Relaxed surfaces of WP26LiIn26 (F-43m)

Miller indices refer to the conventional cell with roughly a = 17.8 Å. A slab's termination, or an adsorbate's site, needn't be the most stable one. Unless it was free, the lattice is the bulk crystal's, which may come from another functional.

A (110) slab (52 In, 2 Li, 52 P and 2 W atoms, net moment 2 μB), relaxed in r2SCAN with the first 54 atoms held:
108
Lattice="12.555 0 0 0 17.747 0 0 0 27.0783" pbc="T T F"
W 0 0 11.288
P 4.211 0.05 11.288
P 8.344 0.05 11.288
Li 6.278 4.437 11.288
In 2.143 4.531 11.288
In 10.412 4.531 11.288
P 4.286 5.844 11.288
P 8.269 5.844 11.288
P 0 5.913 11.288
In 2.071 10.337 11.288
In 10.484 10.337 11.288
In 6.278 10.357 11.288
P 0 11.834 11.288
P 4.176 11.825 11.288
P 8.379 11.825 11.288
In 2.359 16.08 11.288
In 10.196 16.08 11.288
In 6.278 16.264 11.288
P 6.278 3.03 13.28
In 4.144 7.359 13.289
In 8.411 7.359 13.289
In 4.277 1.515 13.422
In 8.278 1.515 13.422
P 2.141 2.976 13.358
P 10.414 2.976 13.358
In 0 7.41 13.359
P 6.278 8.823 13.355
P 2.095 8.874 13.383
P 10.46 8.874 13.383
In 0 13.216 13.431
In 4.188 13.31 13.378
In 8.367 13.31 13.378
P 2.07 14.771 13.429
P 6.278 14.796 13.39
P 10.485 14.771 13.429
In 0 1.667 13.648
In 6.278 10.54 15.206
In 6.278 4.342 15.423
P 4.208 5.898 15.425
P 8.347 5.898 15.425
In 2 10.388 15.432
In 10.555 10.388 15.432
P 4.183 0 15.471
P 8.372 0 15.471
In 2.09 4.437 15.476
In 10.465 4.437 15.476
P 0 5.922 15.464
P 4.137 11.849 15.496
P 8.418 11.849 15.496
In 6.278 16.284 15.495
P 0 17.697 15.499
P 0 11.903 15.574
In 2.134 16.232 15.565
In 10.421 16.232 15.565
In 6.278 11.041 7.728
P 6.278 3.215 8.856
P 2.078 9.116 8.991
P 10.477 9.116 8.991
P 2.11 14.959 8.988
P 6.278 15.007 9.023
P 10.445 14.959 8.988
P 2.193 3.206 9.061
P 10.362 3.206 9.061
P 6.278 8.837 9.182
In 0 2.206 9.53
In 4.342 1.951 9.596
In 8.213 1.951 9.596
In 0 7.833 9.638
In 4.21 13.71 9.604
In 8.345 13.71 9.604
In 4.004 7.707 9.71
In 8.551 7.707 9.71
In 0 13.752 9.669
P 2.126 8.734 17.385
P 10.429 8.734 17.385
In 4.475 7.538 17.506
In 8.081 7.538 17.506
In 4.183 1.455 17.64
In 8.372 1.455 17.64
P 6.278 2.928 17.568
P 2.096 2.953 17.56
P 10.459 2.953 17.56
In 0 7.346 17.569
In 4.181 13.402 17.578
In 8.374 13.402 17.578
P 1.994 14.661 17.605
P 10.561 14.661 17.605
P 6.278 14.818 17.619
In 0 1.473 17.679
Li 0 13.173 17.801
W 6.278 10.006 18.373
P 4.403 11.179 18.958
P 8.152 11.179 18.958
In 2.132 4.95 19.135
In 10.423 4.95 19.135
In 1.858 10.493 19.143
In 10.697 10.493 19.143
In 6.278 4.88 19.162
In 2.115 16.619 19.161
In 10.44 16.619 19.161
In 6.278 16.764 19.26
P 4.233 6.207 19.739
P 8.322 6.207 19.739
P 0 0.105 19.821
P 0 6.113 19.813
P 4.149 0.188 19.875
P 8.406 0.188 19.875
P 0 11.78 20.083

A (110) slab (52 In, 2 Li, 52 P and 2 W atoms), relaxed in r2SCAN:
108
Lattice="12.555 0 0 0 17.747 0 0 0 25.7362" pbc="T T F"
P 6.278 2.904 7.142
P 2.103 8.974 7.405
P 10.452 8.974 7.405
P 2.096 14.817 7.448
P 6.278 14.845 7.428
P 10.459 14.817 7.448
P 2.237 3.055 7.464
P 10.318 3.055 7.464
P 6.278 8.952 7.45
In 0 2.176 7.884
In 4.349 1.732 8.046
In 8.206 1.732 8.046
In 4.171 7.698 8.123
In 8.384 7.698 8.123
In 0 7.758 8.07
In 4.217 13.574 8.103
In 8.338 13.574 8.103
In 0 13.594 8.168
Li 6.278 4.257 9.387
In 2.179 4.479 9.63
In 10.376 4.479 9.63
In 2.083 10.239 9.628
In 6.278 10.25 9.626
In 10.472 10.239 9.628
P 0 5.827 9.72
P 4.335 5.772 9.707
P 8.22 5.772 9.707
In 2.28 15.972 9.714
In 10.275 15.972 9.714
In 6.278 16.14 9.654
W 0 17.695 9.662
P 0 11.721 9.833
P 4.18 11.719 9.803
P 8.375 11.719 9.803
P 4.193 17.645 9.798
P 8.362 17.645 9.798
P 6.278 2.917 11.58
P 2.148 2.892 11.722
P 10.407 2.892 11.722
In 0 7.315 11.827
In 4.17 7.275 11.752
In 8.385 7.275 11.752
P 2.099 8.787 11.768
P 6.278 8.78 11.794
P 10.456 8.787 11.768
P 6.278 14.706 11.817
In 4.273 1.406 11.913
In 8.282 1.406 11.913
In 4.193 13.209 11.902
In 8.362 13.209 11.902
P 2.071 14.665 11.888
P 10.484 14.665 11.888
In 0 13.114 12.013
In 0 1.595 12.072
In 6.278 4.24 13.722
In 6.278 10.468 13.663
In 2.085 4.336 13.834
In 10.47 4.336 13.834
P 4.207 5.791 13.848
P 8.348 5.791 13.848
In 2.004 10.279 13.822
In 10.551 10.279 13.822
P 0 5.832 13.919
In 6.278 16.188 13.908
P 0 17.654 13.942
P 4.129 11.765 14.014
P 8.426 11.765 14.014
In 2.108 16.149 13.984
In 10.447 16.149 13.984
P 4.179 17.661 13.968
P 8.376 17.661 13.968
P 0 11.791 14.155
P 2.097 2.845 15.933
P 6.278 2.848 15.903
P 10.458 2.845 15.933
P 2.085 8.772 15.937
P 10.47 8.772 15.937
In 3.997 7.098 16.021
In 8.558 7.098 16.021
P 1.943 14.646 16.029
P 10.612 14.646 16.029
P 6.278 14.701 16.015
In 0 1.376 16.11
In 4.195 1.365 16.108
In 8.361 1.365 16.108
In 0 7.266 16.082
W 6.278 8.82 16.074
In 4.098 13.352 16.106
In 8.457 13.352 16.106
Li 0 13.132 16.349
In 2.061 4.7 17.633
In 6.278 4.721 17.567
In 10.494 4.7 17.633
In 2.107 16.572 17.613
In 10.448 16.572 17.613
In 1.929 10.606 17.689
In 10.626 10.606 17.689
In 6.278 16.631 17.665
In 6.278 11.049 17.851
P 0 0.079 18.286
P 4.175 0.101 18.33
P 8.38 0.101 18.33
P 4.181 5.943 18.288
P 8.374 5.943 18.288
P 0 5.971 18.308
P 4.041 11.928 18.271
P 8.514 11.928 18.271
P 0 11.777 18.594

A (100) slab (52 In, 2 Li, 52 P and 2 W atoms, net moment 1 μB), relaxed in r2SCAN with the first 54 atoms held:
108
Lattice="12.555 0 0 0 12.555 0 0 0 31.1742" pbc="T T F"
W 0 0 11.901
P 4.211 0 11.851
P 8.344 0 11.851
P 4.183 4.183 11.901
P 8.372 4.183 11.901
P 4.183 8.372 11.901
P 8.372 8.372 11.901
P 0 4.211 11.952
P 0 8.344 11.952
In 6.278 0 13.384
In 6.278 4.207 13.364
In 2.134 4.277 13.416
In 10.421 4.277 13.416
In 2.134 8.278 13.416
In 6.278 8.348 13.364
In 10.421 8.278 13.416
In 2.359 0 13.568
In 10.196 0 13.568
P 2.07 2.141 14.877
P 6.278 2.102 14.853
P 10.485 2.141 14.877
P 1.992 6.278 14.931
P 6.278 6.278 14.862
P 10.563 6.278 14.931
P 2.07 10.414 14.877
P 10.485 10.414 14.877
P 6.278 10.453 14.853
In 4.135 6.278 16.244
In 8.42 6.278 16.244
In 4.188 2.09 16.338
In 8.367 2.09 16.338
Li 0 6.278 16.338
In 4.188 10.465 16.338
In 8.367 10.465 16.338
In 0 2.143 16.432
In 0 10.412 16.432
P 0 4.286 17.745
P 0 8.269 17.745
P 0 0 17.814
P 4.176 0 17.823
P 8.379 0 17.823
P 4.137 4.208 17.799
P 8.418 4.208 17.799
P 4.137 8.347 17.799
P 8.418 8.347 17.799
In 6.278 3.918 19.108
In 6.278 8.637 19.108
In 2.071 0 19.311
In 6.278 0 19.291
In 10.484 0 19.311
In 2 4.144 19.26
In 10.555 4.144 19.26
In 2 8.411 19.26
In 10.555 8.411 19.26
In 6.278 4.197 7.641
In 3.344 4.288 7.609
In 9.211 4.288 7.609
In 3.344 8.267 7.609
In 9.211 8.267 7.609
In 6.278 8.358 7.641
Li 6.278 0 7.694
In 1.404 0 8.19
In 11.151 0 8.19
P 2.182 2.311 8.82
P 10.373 2.311 8.82
P 2.149 6.278 8.774
P 10.406 6.278 8.774
P 2.182 10.244 8.82
P 10.373 10.244 8.82
P 6.278 2.013 8.906
P 6.278 10.542 8.906
P 6.278 6.278 9.116
In 0 2.299 10.297
In 0 10.256 10.297
In 4.228 2.107 10.412
In 8.327 2.107 10.412
In 0 6.278 10.39
In 4.228 10.448 10.412
In 8.327 10.448 10.412
In 4.125 6.278 10.5
In 8.43 6.278 10.5
P 6.278 2.034 20.645
P 6.278 10.521 20.645
P 2.411 6.278 20.671
P 10.144 6.278 20.671
P 2.1 2.088 20.859
P 10.455 2.088 20.859
P 2.1 10.467 20.859
P 10.455 10.467 20.859
In 0 6.278 21.393
W 6.278 6.278 21.538
In 4.282 1.849 22.165
In 8.273 1.849 22.165
In 4.282 10.706 22.165
In 8.273 10.706 22.165
In 0 2.065 22.444
In 0 10.491 22.444
P 5.213 4.565 22.805
P 7.342 4.565 22.805
P 5.213 7.99 22.805
P 7.342 7.99 22.805
P 0 4.514 23.408
P 0 8.041 23.408
In 2.09 6.278 23.524
In 10.465 6.278 23.524
P 5.158 0 23.776
P 7.397 0 23.776
P 0 0 23.958
